Relaxed point defects in CdHg2Te3 (Cc)

Each is one defect in a periodic cell, named by the atoms that it adds and removes. Nearby atoms may have rearranged, and its site needn't be the most stable one. Unless it was free, the lattice is the bulk crystal's, which may come from another functional.

One Te vacancy (Cd8Hg16Te23, charge +2), relaxed in r2SCAN+rVV10:
47
Lattice="-6.6602 -6.9176 7.5364 -6.6602 6.9176 7.5364 -9.3166 -6.9176 -7.5293" pbc="T T T"
Te -9.264 -5.766 -4.713
Cd -10.613 -8.075 -3.803
Hg -11.011 -3.997 -3.532
Te -14.603 -10.472 -0.954
Te -10.626 -8.034 -0.973
Te -14.609 -5.682 -0.957
Te -10.622 -3.453 -0.862
Te -14.705 -1.139 -0.873
Te -6.703 -1.139 -0.858
Cd -11.962 -5.786 0.02
Hg -7.908 -3.531 0.012
Hg -12.051 -1.186 -0.031
Hg -4.014 -1.156 0.077
Te -12.003 -10.417 2.789
Te -11.982 -5.706 2.826
Te -15.922 -3.441 2.768
Te -8.002 -3.405 2.83
Te -12.016 -1.16 2.802
Te -8 1.11 2.849
Te -3.986 -1.162 2.877
Hg -9.26 -5.736 3.696
Hg -5.332 -3.495 3.711
Hg -5.309 1.186 3.702
Cd -9.394 -1.147 3.782
Hg -13.258 1.124 3.838
Hg -13.293 -3.425 3.854
Cd -12.683 -8.067 4.025
Hg -17.611 -5.205 4.007
Te -9.35 -5.828 6.542
Te -9.399 3.487 6.543
Te -13.308 -3.449 6.639
Te -9.352 -1.147 6.606
Te -13.285 1.109 6.629
Te -17.311 -5.801 6.677
Hg -6.603 -1.164 6.812
Hg -10.597 -3.534 7.444
Cd -6.752 -5.749 7.546
Hg -18.576 -3.399 7.494
Cd -10.615 1.193 7.532
Hg -6.778 3.455 7.451
Cd -14.635 -5.713 7.578
Hg -14.646 -1.163 7.554
Te -10.726 -3.381 10.297
Te -10.703 1.077 10.347
Te -14.661 -1.16 10.367
Hg -15.966 -3.486 11.23
Cd -12.054 -1.157 11.414

One Te vacancy (Cd8Hg16Te23, charge -2), relaxed in r2SCAN+rVV10:
47
Lattice="-6.6602 -6.9176 7.5364 -6.6602 6.9176 7.5364 -9.3166 -6.9176 -7.5293" pbc="T T T"
Te -9.359 -5.57 -4.686
Cd -10.573 -7.972 -3.84
Hg -10.895 -4.419 -2.142
Te -14.7 -10.379 -1.018
Te -10.512 -8.146 -0.989
Te -14.698 -5.883 -1.01
Te -6.71 -1.316 -0.964
Te -14.494 -1.209 -0.969
Te -6.851 -5.342 -0.828
Hg -9.496 -2.525 -0.27
Cd -12.036 -5.956 -0.084
Hg -4.02 -1.191 -0.074
Cd -15.871 -12.747 0.04
Hg -12.024 -10.358 -0.041
Hg -15.888 -3.514 -0.031
Hg -11.84 -1.004 0.035
Hg -15.968 -8.125 0.231
Te -8.036 -3.392 2.552
Te -11.894 -5.773 2.734
Te -11.994 -10.353 2.803
Te -15.926 -3.435 2.806
Te -3.969 -1.165 2.796
Te -7.992 1.11 2.768
Te -11.963 -1.053 2.902
Te -16.089 -8.437 3.017
Hg -17.094 -5.905 3.562
Hg -5.419 -3.486 3.621
Hg -5.278 1.267 3.566
Cd -13.38 -8.013 3.734
Hg -9.129 -5.673 3.721
Hg -13.212 -3.463 3.722
Cd -9.265 -1.226 3.838
Hg -13.396 1.196 3.921
Te -17.235 -5.643 6.475
Te -9.278 3.428 6.542
Te -9.257 -5.814 6.569
Te -13.205 -3.473 6.594
Te -9.333 -1.092 6.652
Cd -14.56 -5.818 7.445
Hg -14.356 -0.993 7.368
Cd -10.816 1.2 7.482
Hg -10.525 -3.485 7.655
Te -14.559 -1.147 10.296
Te -10.594 1.151 10.33
Te -10.337 -3.466 10.485
Hg -15.95 -3.435 11.198
Cd -11.879 -1.236 11.209

One Cd vacancy (Cd7Hg16Te24, charge -2), relaxed in r2SCAN+rVV10:
47
Lattice="-6.6602 -6.9176 7.5364 -6.6602 6.9176 7.5364 -9.3166 -6.9176 -7.5293" pbc="T T T"
Te -9.344 -5.8 -5.004
Cd -10.603 -7.956 -3.755
Hg -10.571 -3.621 -3.816
Te -10.667 -8.081 -0.918
Te -14.67 -5.765 -0.92
Te -10.674 -3.454 -0.948
Te -6.643 -1.142 -0.929
Te -14.829 -10.743 -0.812
Te -14.815 -0.797 -0.822
Hg -12.155 -10.374 -0.11
Hg -15.82 -8.235 -0.1
Hg -15.84 -3.293 -0.123
Hg -12.144 -1.172 -0.127
Hg -3.906 -1.028 -0.091
Cd -11.996 -5.76 0.02
Hg -7.994 -3.456 0.028
Te -12.005 -10.393 2.799
Te -16.003 -8.104 2.801
Te -16.006 -3.41 2.788
Te -3.984 -1.195 2.819
Te -11.982 -1.127 2.789
Te -11.981 -5.783 2.86
Te -7.98 -3.468 2.867
Te -7.979 1.138 2.862
Hg -17.266 -5.754 3.743
Hg -13.33 -3.43 3.717
Hg -13.475 1.146 3.702
Hg -5.233 1.162 3.741
Cd -13.351 -8.099 3.767
Cd -9.341 -1.171 3.806
Hg -9.328 -5.755 3.953
Hg -5.287 -3.435 3.961
Te -17.32 -5.765 6.6
Te -13.308 -3.481 6.59
Te -9.305 -1.16 6.633
Te -13.321 1.16 6.579
Te -9.312 3.456 6.618
Te -9.009 -5.763 6.731
Hg -10.588 -3.595 7.45
Cd -14.667 -5.767 7.567
Hg -14.616 -1.162 7.556
Cd -10.646 1.149 7.559
Te -10.655 -3.401 10.358
Te -14.637 -1.128 10.4
Te -10.672 1.149 10.385
Hg -15.996 -3.446 11.303
Cd -11.971 -1.154 11.469

One interstitial Te atom (Cd8Hg16Te25, charge -2), loosely relaxed in r2SCAN+rVV10:
49
Lattice="-6.6602 -6.9176 7.5364 -6.6602 6.9176 7.5364 -9.3166 -6.9176 -7.5293" pbc="T T T"
Te -9.291 -5.92 -4.81
Cd -10.951 -8.068 -4.295
Hg -10.58 -3.665 -3.879
Te -10.555 -7.643 -1.565
Te -14.626 -10.305 -1.031
Te -14.613 -5.734 -0.97
Te -10.619 -3.377 -0.975
Te -6.724 -1.174 -1.027
Hg -11.815 -9.971 -0.776
Te -14.485 -1.167 -0.724
Hg -4 -1.073 -0.285
Cd -11.919 -5.73 -0.07
Hg -7.906 -3.566 -0.086
Cd -15.867 -12.642 -0.043
Hg -15.983 -3.487 0.02
Hg -15.903 -8.019 0.055
Hg -11.798 -1.082 0.218
Te -10.599 -9.381 1.853
Te -13.115 -10.78 2.58
Te -4.287 -1.226 2.564
Te -16.195 -8.022 2.844
Te -11.976 -6.003 2.751
Te -8.233 -3.397 2.776
Te -15.824 -3.329 2.833
Te -7.93 1.169 2.822
Te -12.022 -1.016 3.015
Hg -13.01 -3.577 3.591
Cd -13.506 -8.256 3.705
Hg -9.294 -5.865 3.704
Hg -5.62 -3.479 3.704
Hg -5.243 1.136 3.717
Hg -17.131 -5.567 3.826
Cd -9.349 -1.041 3.829
Hg -13.195 1.253 4.561
Te -13.166 -3.517 6.459
Te -17.288 -5.665 6.628
Te -9.236 -5.7 6.565
Te -9.289 -1.095 6.645
Te -9.378 3.399 6.644
Te -13.484 0.774 7.181
Cd -14.588 -5.704 7.517
Hg -10.594 -3.44 7.579
Cd -10.733 1.111 7.641
Hg -15.03 -1.892 7.882
Te -10.635 -3.411 10.41
Te -10.511 1.369 10.442
Te -14.101 -0.94 10.702
Hg -15.535 -3.277 11.452
Cd -11.48 -0.983 11.593

One interstitial Hg atom (Cd8Hg17Te24, charge +2), relaxed in r2SCAN+rVV10:
49
Lattice="-6.6602 -6.9176 7.5364 -6.6602 6.9176 7.5364 -9.3166 -6.9176 -7.5293" pbc="T T T"
Te -9.372 -5.773 -4.656
Cd -10.687 -8.08 -3.714
Te -14.665 -10.415 -0.893
Te -10.671 -8.029 -0.913
Te -14.649 -5.762 -0.936
Te -10.685 -3.494 -0.937
Te -14.654 -1.123 -0.902
Te -6.648 -1.095 -0.928
Hg -8.03 -3.357 -0.098
Hg -11.984 -10.336 -0.04
Cd -12.017 -5.759 0.035
Hg -11.978 -1.193 -0.03
Hg -3.979 -1.12 -0.041
Cd -15.985 -12.696 0.073
Hg -6.642 -5.801 1.899
Te -12.012 -10.304 2.815
Te -15.993 -8.105 2.788
Te -12.018 -5.776 2.836
Te -15.998 -3.397 2.793
Te -8.019 -3.362 2.844
Te -11.993 -1.204 2.819
Te -3.99 -1.136 2.79
Te -7.924 1.128 2.811
Hg -13.307 1.156 3.423
Hg -17.336 -10.356 3.781
Cd -13.372 -8.042 3.807
Hg -9.395 -5.749 3.804
Hg -13.352 -3.487 3.769
Hg -5.246 -3.374 3.847
Cd -9.403 -1.005 3.845
Hg -5.238 1.166 3.787
Hg -16.937 -5.752 3.889
Hg -9.45 3.189 3.858
Te -13.322 1.164 6.51
Te -17.357 -5.764 6.642
Te -9.292 -5.756 6.604
Te -13.298 -3.518 6.588
Te -9.327 -1.163 6.627
Te -9.324 3.479 6.63
Hg -14.659 -1.258 7.427
Cd -14.702 -5.756 7.538
Hg -10.64 -3.48 7.515
Hg -6.632 -1.149 7.468
Cd -10.601 1.156 7.521
Hg -6.631 3.46 7.477
Te -10.662 -3.445 10.337
Te -14.716 -1.258 10.39
Te -10.563 1.136 10.421
Cd -11.984 -1.217 11.372

Hg in place of one Te atom (Cd8Hg17Te23, charge -2), relaxed in r2SCAN+rVV10:
48
Lattice="-6.6602 -6.9176 7.5364 -6.6602 6.9176 7.5364 -9.3166 -6.9176 -7.5293" pbc="T T T"
Cd -10.794 -8.26 -3.435
Hg -9.55 -5.617 -2.781
Te -14.566 -10.26 -1.074
Te -14.517 -1.139 -1.061
Te -10.695 -3.32 -1.024
Te -14.624 -5.689 -0.92
Te -6.668 -1.115 -0.926
Te -10.711 -8.141 -0.629
Hg -3.945 -1.083 -0.107
Cd -11.931 -5.61 0.048
Hg -8.059 -3.494 0.016
Hg -15.913 -8.005 0.084
Hg -11.848 -1.154 0.319
Hg -15.724 -11.094 2.276
Hg -15.314 -0.236 2.306
Te -15.884 -3.349 2.842
Te -3.942 -0.99 2.794
Te -16.039 -8.247 2.9
Te -11.936 -5.772 2.886
Te -8.041 -3.298 2.861
Te -7.966 1.207 2.861
Te -12.262 -10.663 3.071
Te -12.205 -0.747 3.063
Hg -17.088 -5.751 3.6
Hg -5.276 -3.356 3.595
Cd -13.321 -8.107 3.73
Hg -9.177 -5.729 3.735
Hg -5.238 1.428 3.731
Hg -13.035 -3.333 3.753
Cd -9.465 -1.018 3.804
Te -13.327 1.248 6.426
Te -17.34 -5.762 6.558
Te -9.271 -5.653 6.605
Te -13.327 -3.439 6.625
Te -9.323 -1.079 6.636
Te -9.366 3.453 6.58
Cd -6.542 -5.719 7.327
Hg -14.515 -0.999 7.538
Hg -6.687 3.581 7.455
Cd -14.704 -5.743 7.558
Cd -10.764 1.177 7.603
Hg -10.7 -3.367 7.688
Hg -18.67 -3.611 7.836
Te -10.239 -3.43 10.444
Te -14.636 -1.212 10.398
Te -10.632 1.173 10.408
Hg -16.206 -3.457 11.202
Cd -11.887 -1.274 11.168

Hg in place of one Te atom (Cd8Hg17Te23, charge -4), relaxed in r2SCAN+rVV10:
48
Lattice="-6.6602 -6.9176 7.5364 -6.6602 6.9176 7.5364 -9.3166 -6.9176 -7.5293" pbc="T T T"
Te -9.455 -5.677 -4.696
Cd -10.656 -8.051 -3.834
Te -10.877 -3.585 -1.052
Te -14.875 -10.231 -0.992
Te -14.861 -5.93 -0.994
Te -14.708 -1.122 -1.015
Te -10.773 -8.075 -0.944
Te -6.673 -1.157 -0.723
Hg -8.262 -3.472 -0.058
Hg -11.945 -1.16 -0.14
Cd -15.959 -12.633 0.019
Hg -12.212 -10.429 0.003
Hg -15.853 -3.506 0.021
Cd -12.223 -5.806 0.067
Hg -3.893 -1.173 0.094
Hg -14.592 -8.086 1.258
Hg -17.523 -8.087 2.024
Te -12.05 -1.155 2.742
Te -16.126 -3.52 2.841
Te -8.002 -3.419 2.788
Te -8.017 1.128 2.803
Te -12.009 -10.303 2.905
Te -11.997 -5.824 2.928
Te -4.074 -1.161 2.91
Hg -13.427 -3.457 3.643
Hg -13.411 1.157 3.629
Cd -9.414 -1.156 3.748
Hg -15.89 -6.393 3.84
Hg -9.296 -5.712 3.76
Hg -5.281 -3.675 3.766
Hg -5.28 1.341 3.755
Hg -9.338 3.422 3.76
Hg -15.891 -9.733 3.882
Cd -13.572 -8.068 3.978
Te -17.462 -5.695 6.465
Te -9.269 -1.12 6.527
Te -13.405 1.189 6.544
Te -9.37 -5.726 6.62
Te -13.403 -3.502 6.554
Te -9.333 3.415 6.617
Cd -14.858 -5.763 7.521
Hg -10.722 -3.317 7.548
Hg -14.719 -1.157 7.465
Cd -10.742 1.084 7.532
Te -14.663 -1.154 10.341
Te -10.47 1.118 10.344
Te -10.476 -3.429 10.37
Cd -11.936 -1.148 11.174

Hg in place of one Te atom (Cd8Hg17Te23, charge -1, atomic moments summing to 0.7 μB), relaxed in r2SCAN+rVV10:
48
Lattice="-6.6602 -6.9176 7.5364 -6.6602 6.9176 7.5364 -9.3166 -6.9176 -7.5293" pbc="T T T"
Cd -10.789 -8.268 -3.516
Hg -9.418 -5.571 -2.751
Te -14.579 -10.246 -1.037
Te -10.63 -3.398 -1.006
Te -14.563 -1.127 -1.006
Te -14.613 -5.702 -0.922
Te -6.664 -1.12 -0.921
Te -10.671 -8.089 -0.711
Hg -3.951 -1.102 -0.072
Hg -15.944 -7.973 0.107
Cd -11.948 -5.627 0.097
Hg -7.987 -3.477 0.073
Hg -11.854 -1.09 0.159
Hg -15.651 -11.075 2.278
Hg -15.313 -0.237 2.34
Te -15.888 -3.403 2.847
Te -3.969 -0.986 2.812
Te -16.053 -8.242 2.914
Te -11.945 -5.781 2.918
Te -8.033 -3.314 2.898
Te -12.181 -0.798 2.945
Te -7.986 1.205 2.856
Te -12.253 -10.655 3.035
Hg -17.171 -5.77 3.552
Hg -5.269 -3.36 3.626
Cd -13.332 -8.117 3.737
Hg -5.277 1.44 3.727
Hg -9.2 -5.731 3.771
Hg -13.05 -3.329 3.754
Cd -9.47 -1.025 3.791
Te -13.356 1.224 6.431
Te -17.322 -5.715 6.516
Te -9.299 -5.652 6.643
Te -13.32 -3.443 6.622
Te -9.328 -1.101 6.623
Te -9.351 3.469 6.573
Cd -6.58 -5.688 7.307
Cd -10.722 1.184 7.54
Hg -6.677 3.525 7.485
Cd -14.696 -5.748 7.558
Hg -14.508 -1.04 7.578
Hg -10.714 -3.353 7.732
Hg -18.647 -3.562 7.799
Te -14.648 -1.201 10.422
Te -10.689 1.166 10.367
Te -10.248 -3.426 10.489
Hg -16.21 -3.455 11.203
Cd -11.905 -1.272 11.194

Hg in place of one Te atom (Cd8Hg17Te23, charge -3, atomic moments summing to 0.7 μB), relaxed in r2SCAN+rVV10:
48
Lattice="-6.6602 -6.9176 7.5364 -6.6602 6.9176 7.5364 -9.3166 -6.9176 -7.5293" pbc="T T T"
Te -9.438 -5.739 -4.687
Cd -10.704 -8.059 -3.791
Te -10.742 -3.49 -1.14
Te -14.68 -1.128 -0.985
Te -14.819 -10.242 -0.909
Te -10.766 -8.073 -0.933
Te -14.789 -5.925 -0.907
Te -6.686 -1.152 -0.886
Hg -11.921 -1.16 -0.106
Cd -15.96 -12.655 0.037
Cd -12.098 -5.705 -0.018
Hg -15.853 -3.491 0.048
Hg -8.171 -3.46 -0.016
Hg -3.943 -1.177 -0.02
Hg -14.802 -8.081 1.203
Hg -17.707 -8.044 2.173
Te -11.99 -10.338 2.843
Te -8.037 -3.4 2.826
Te -12.025 -1.159 2.763
Te -4.085 -1.154 2.84
Te -8.041 1.107 2.838
Te -11.983 -5.796 2.852
Te -16.123 -3.482 2.861
Hg -13.393 1.156 3.65
Hg -15.914 -9.797 3.673
Hg -15.888 -6.339 3.713
Hg -13.419 -3.458 3.659
Cd -13.555 -8.075 3.793
Hg -9.307 -5.735 3.778
Hg -5.336 -3.558 3.768
Cd -9.423 -1.15 3.848
Hg -5.331 1.255 3.763
Hg -9.339 3.435 3.797
Te -17.364 -5.758 6.41
Te -9.361 -5.711 6.629
Te -13.392 -3.503 6.56
Te -9.263 -1.131 6.634
Te -13.389 1.18 6.557
Te -9.321 3.388 6.641
Hg -18.779 -3.57 7.472
Hg -14.715 -1.161 7.463
Cd -14.796 -5.779 7.551
Hg -10.743 -3.346 7.613
Cd -10.753 1.085 7.601
Te -14.685 -1.16 10.341
Te -10.54 -3.47 10.442
Te -10.556 1.164 10.424
Cd -11.977 -1.153 11.21

Cd in place of one Te atom (Cd9Hg16Te23, charge -2), relaxed in r2SCAN+rVV10:
48
Lattice="-6.6602 -6.9176 7.5364 -6.6602 6.9176 7.5364 -9.3166 -6.9176 -7.5293" pbc="T T T"
Te -9.227 -5.801 -4.86
Cd -10.689 -7.977 -3.795
Hg -10.509 -3.484 -3.725
Hg -10.406 -1.811 -1.38
Cd -9.817 -4.839 -1.342
Te -14.602 -5.59 -0.957
Te -14.662 -10.353 -0.88
Te -10.579 -7.913 -0.922
Te -14.246 -1.141 -0.896
Te -6.9 -5.414 -0.789
Te -6.957 -1.441 -0.727
Hg -4.251 -1.148 -0.123
Cd -12.093 -5.828 0.288
Hg -10.686 -3.344 1.012
Te -15.958 -8.001 2.716
Te -8.004 -3.344 2.701
Te -11.95 -1.03 2.676
Te -12.052 -10.349 2.795
Te -15.948 -3.357 2.834
Te -4.033 -1.146 2.797
Te -7.984 1.18 2.836
Te -12.046 -5.869 3.11
Hg -5.26 1.233 3.679
Hg -17.215 -5.675 3.833
Hg -9.202 -5.599 3.789
Hg -5.391 -3.441 3.838
Hg -13.192 -3.292 3.753
Cd -9.363 -1.142 3.842
Cd -13.419 -8.184 4.026
Hg -13.226 1.118 3.962
Te -9.329 -5.825 6.636
Te -13.275 -3.48 6.618
Te -9.331 3.524 6.603
Te -17.382 -5.896 6.66
Te -9.389 -0.99 6.657
Cd -6.569 -5.913 7.373
Hg -18.481 -3.417 7.379
Hg -6.601 -1.028 7.39
Cd -14.661 -5.808 7.487
Hg -10.54 -3.431 7.519
Hg -14.385 -1.074 7.522
Hg -6.616 3.744 7.484
Cd -10.792 1.306 7.577
Te -10.564 -3.361 10.373
Te -14.657 -1.114 10.385
Te -10.654 1.195 10.398
Hg -16.051 -3.441 11.266
Cd -12.014 -1.113 11.402

Cd in place of one Te atom (Cd9Hg16Te23, charge -4), relaxed in r2SCAN+rVV10:
48
Lattice="-6.6602 -6.9176 7.5364 -6.6602 6.9176 7.5364 -9.3166 -6.9176 -7.5293" pbc="T T T"
Te -9.48 -5.666 -4.662
Cd -10.646 -8.067 -3.839
Te -10.88 -3.556 -1.054
Te -14.725 -1.131 -0.999
Te -14.857 -10.247 -0.938
Te -10.785 -8.085 -0.947
Te -14.814 -5.945 -0.931
Te -6.687 -1.143 -0.912
Hg -8.242 -3.42 -0.103
Hg -11.963 -1.15 -0.113
Hg -12.185 -10.443 0.047
Cd -15.982 -12.653 0.064
Cd -12.156 -5.778 0.081
Hg -15.858 -3.512 0.065
Hg -3.982 -1.174 0.051
Cd -14.88 -8.11 1.142
Hg -17.631 -8.053 2.107
Te -8.021 -3.376 2.757
Te -12.094 -1.156 2.759
Te -8.012 1.102 2.784
Te -11.979 -10.338 2.913
Te -11.952 -5.79 2.921
Te -16.145 -3.559 2.875
Te -4.07 -1.153 2.884
Hg -13.437 1.165 3.645
Cd -13.571 -8.059 3.701
Hg -13.446 -3.475 3.667
Cd -9.458 -1.14 3.75
Hg -9.25 -5.695 3.772
Hg -5.328 -3.607 3.759
Hg -5.298 1.313 3.779
Hg -9.299 3.412 3.789
Hg -15.917 -9.697 3.871
Hg -15.91 -6.436 3.881
Te -17.476 -5.696 6.471
Te -9.265 -1.11 6.52
Te -9.375 -5.729 6.628
Te -13.398 -3.506 6.567
Te -13.414 1.192 6.557
Te -9.333 3.415 6.64
Hg -14.733 -1.16 7.447
Cd -14.853 -5.789 7.498
Cd -10.749 1.079 7.544
Hg -10.707 -3.311 7.556
Te -14.67 -1.157 10.335
Te -10.494 -3.438 10.385
Te -10.516 1.143 10.367
Cd -11.952 -1.15 11.181

Cd in place of one Te atom (Cd9Hg16Te23, charge -1, atomic moments summing to 0.6 μB), relaxed in r2SCAN+rVV10:
48
Lattice="-6.6602 -6.9176 7.5364 -6.6602 6.9176 7.5364 -9.3166 -6.9176 -7.5293" pbc="T T T"
Te -9.261 -5.775 -4.755
Cd -10.695 -8.027 -3.762
Cd -9.737 -4.806 -1.369
Hg -10.33 -1.811 -1.44
Te -14.706 -10.348 -0.915
Te -10.575 -7.943 -0.909
Te -14.601 -5.577 -0.931
Te -6.858 -5.473 -0.932
Te -14.266 -1.109 -0.818
Te -6.953 -1.452 -0.729
Hg -4.25 -1.148 -0.125
Cd -12.052 -5.806 0.236
Hg -10.571 -3.373 0.994
Te -15.947 -7.956 2.719
Te -8.029 -3.37 2.724
Te -11.905 -1.167 2.654
Te -12.027 -10.312 2.758
Te -15.957 -3.382 2.839
Te -4.026 -1.126 2.792
Te -7.988 1.166 2.846
Te -12.041 -5.861 3.07
Hg -17.221 -10.328 3.677
Hg -5.281 1.209 3.732
Hg -9.237 -5.631 3.818
Hg -5.346 -3.428 3.779
Hg -13.245 -3.336 3.817
Hg -13.153 1.133 3.785
Hg -17.255 -5.663 3.873
Cd -9.341 -1.14 3.875
Cd -13.408 -8.164 4.027
Te -9.339 3.535 6.586
Te -17.396 -5.9 6.689
Te -9.342 -5.809 6.666
Te -13.283 -3.491 6.663
Te -9.398 -0.986 6.683
Hg -18.554 -3.423 7.348
Cd -6.601 -5.878 7.42
Hg -6.612 -1.017 7.384
Cd -14.668 -5.825 7.5
Hg -10.552 -3.421 7.542
Hg -14.391 -1.067 7.529
Hg -6.638 3.749 7.486
Cd -10.779 1.33 7.591
Te -10.62 -3.355 10.417
Te -14.652 -1.102 10.386
Te -10.668 1.175 10.405
Hg -16.025 -3.442 11.248
Cd -12.041 -1.091 11.479

Cd in place of one Te atom (Cd9Hg16Te23, charge -3, atomic moments summing to 0.6 μB), relaxed in r2SCAN+rVV10:
48
Lattice="-6.6602 -6.9176 7.5364 -6.6602 6.9176 7.5364 -9.3166 -6.9176 -7.5293" pbc="T T T"
Te -9.475 -5.722 -4.667
Cd -10.694 -8.062 -3.772
Te -10.739 -3.485 -1.168
Te -14.692 -1.131 -0.974
Te -14.774 -10.248 -0.857
Te -10.746 -8.068 -0.921
Te -14.746 -5.898 -0.868
Te -6.655 -1.145 -0.912
Hg -11.918 -1.16 -0.132
Cd -12.042 -5.687 -0.009
Hg -8.165 -3.425 -0.046
Hg -3.945 -1.171 0.007
Cd -15.967 -12.659 0.061
Hg -15.885 -3.476 0.079
Cd -15.222 -8.062 1.051
Hg -17.826 -8.041 2.264
Te -12.084 -1.155 2.735
Te -12.009 -10.336 2.83
Te -11.997 -5.801 2.847
Te -8.073 -3.399 2.807
Te -8.072 1.107 2.821
Te -16.149 -3.504 2.886
Te -4.079 -1.16 2.865
Hg -15.84 -9.774 3.643
Cd -13.561 -8.077 3.732
Hg -15.818 -6.366 3.671
Hg -13.435 -3.467 3.665
Hg -13.424 1.164 3.658
Hg -9.316 -5.739 3.791
Hg -5.393 -3.529 3.792
Cd -9.486 -1.15 3.812
Hg -5.373 1.225 3.769
Hg -9.358 3.437 3.808
Te -17.351 -5.771 6.366
Te -9.358 -5.707 6.641
Te -13.37 -3.51 6.563
Te -9.258 -1.126 6.587
Te -13.382 1.189 6.56
Te -9.329 3.389 6.652
Hg -14.686 -1.165 7.449
Cd -14.788 -5.792 7.53
Hg -18.702 -3.588 7.474
Hg -10.714 -3.325 7.632
Cd -10.746 1.071 7.611
Te -14.711 -1.164 10.336
Te -10.595 1.167 10.442
Te -10.567 -3.467 10.464
Cd -12.022 -1.155 11.223

One interstitial Cd atom (Cd17Hg32Te48, charge +2), relaxed in r2SCAN+rVV10:
97
Lattice="-15.9767 0 0.0072 2.666 13.8353 -7.5346 2.666 -13.8353 -7.5346" pbc="T T T"
Te -2.679 -3.475 -12.259
Te -10.63 1.148 -12.251
Te -6.653 3.451 -12.252
Te -10.652 -3.452 -12.233
Te -6.63 -1.156 -12.228
Te 1.37 -1.224 -12.241
Te -2.713 1.185 -12.237
Te 1.37 3.48 -12.249
Hg 0.003 1.121 -11.701
Hg -11.979 -5.75 -11.266
Hg -4.022 -5.786 -11.302
Hg -0.054 -3.488 -11.303
Hg -7.992 -3.448 -11.302
Cd -3.961 -1.163 -11.321
Cd -11.947 -1.137 -11.301
Hg -7.974 1.139 -11.302
Hg -11.94 3.447 -11.297
Hg -4.004 3.556 -11.307
Cd -7.967 5.752 -11.315
Cd 0.031 5.763 -11.32
Te 0.013 1.163 -8.589
Te -4.015 -10.396 -8.469
Te 0.014 -8.073 -8.477
Te -7.972 -8.049 -8.486
Te -11.951 -5.779 -8.46
Te -3.965 -5.788 -8.48
Te 0.051 -3.477 -8.487
Te -7.992 -3.442 -8.479
Te -11.98 -1.165 -8.487
Te -4.025 -1.15 -8.502
Te -7.955 1.157 -8.479
Te -11.976 3.472 -8.48
Te -4.024 3.471 -8.486
Te -7.98 5.772 -8.494
Te 0.035 5.819 -8.504
Te -11.959 8.068 -8.451
Te -3.947 8.081 -8.482
Te -7.969 10.371 -8.461
Te -12 -10.374 -8.437
Te 0.028 10.425 -8.433
Hg -1.369 3.564 -7.656
Cd -1.308 -5.755 -7.56
Hg -5.32 -3.504 -7.595
Hg -1.385 -1.244 -7.631
Hg -9.323 -1.119 -7.567
Cd -13.25 1.152 -7.584
Hg -9.304 3.449 -7.594
Cd -13.284 -12.706 -7.531
Cd -5.382 -12.683 -7.52
Hg -1.367 -10.353 -7.54
Hg -9.334 -10.307 -7.534
Hg -5.322 -8.081 -7.518
Hg -13.314 -8.046 -7.496
Cd -9.286 -5.746 -7.531
Hg -13.266 -3.486 -7.526
Cd -5.3 1.158 -7.526
Hg -13.302 5.77 -7.529
Hg -5.327 5.814 -7.547
Cd -9.292 8.062 -7.53
Cd -1.293 8.11 -7.531
Hg -13.268 10.363 -7.508
Hg -5.297 10.365 -7.55
Hg -9.335 12.634 -7.504
Hg -1.387 12.716 -7.53
Cd 0 1.094 -5.708
Te -5.366 -3.438 -4.758
Te -9.338 3.497 -4.754
Te -13.303 -8.07 -4.687
Te -5.295 -8.028 -4.701
Te -9.342 -5.763 -4.718
Te -1.273 -5.797 -4.745
Te -13.318 -3.468 -4.716
Te -9.314 -1.213 -4.737
Te -1.38 -1.216 -4.691
Te -13.259 1.16 -4.693
Te -5.378 1.17 -4.719
Te -1.354 3.466 -4.717
Te -13.304 5.799 -4.716
Te -5.329 5.757 -4.722
Te -9.334 8.073 -4.718
Te -1.311 8.076 -4.72
Hg -6.701 -5.743 -3.771
Cd -6.663 -1.143 -3.762
Cd -10.655 5.78 -3.76
Hg -14.609 -5.77 -3.717
Hg -10.688 -3.48 -3.727
Cd -14.629 -1.201 -3.742
Hg -2.8 1.119 -3.653
Hg -6.703 3.493 -3.746
Hg -14.606 3.565 -3.683
Cd -2.72 5.885 -3.731
Hg -2.878 -3.838 -3.622
Hg -10.264 1.135 -3.624
Te -14.641 -1.158 -0.946
Te -6.688 -1.129 -0.949
Te -10.712 1.159 -0.895
Te -2.649 1.17 -0.876
